Relaxed crystal structures

La8InBi5 (I-4), relaxed in r2SCAN:
{"group": "I-4", "cell": {"a": 9.891, "c": 9.947}, "sites": [["La", "8g", 0.0692, 0.316, 0.9457], ["La", "8g", 0.07, 0.1784, 0.3018], ["In", "2a", 0, 0, 0], ["Bi", "2c", 0, 0.5, 0.25], ["Bi", "8g", 0.1235, 0.2499, 0.6238]]}

La2BiTe (I41/amd), relaxed in r2SCAN:
{"group": "I4_1/amd", "origin": 2, "cell": {"a": 6.576, "c": 13.169}, "sites": [["La", "8e", 0, 0.25, 0.1239], ["Bi", "4a", 0, 0.75, 0.125], ["Te", "4b", 0, 0.25, 0.375]]}

La8SnBi5 (I-4), relaxed in r2SCAN:
{"group": "I-4", "cell": {"a": 9.896, "c": 9.926}, "sites": [["La", "8g", 0.069, 0.1784, 0.302], ["La", "8g", 0.0696, 0.3148, 0.9461], ["Sn", "2a", 0, 0, 0], ["Bi", "2c", 0, 0.5, 0.25], ["Bi", "8g", 0.1232, 0.2507, 0.6238]]}
